Relaxed crystal structures

Ni2P (P-62m), relaxed in r2SCAN+rVV10:
{"group": "P-62m", "cell": {"a": 5.796, "c": 3.339}, "sites": [["Ni", "3f", 0.2587, 0, 0], ["Ni", "3g", 0.5986, 0, 0.5], ["P", "2c", "1/3", "2/3", 0], ["P", "1b", 0, 0, 0.5]]}
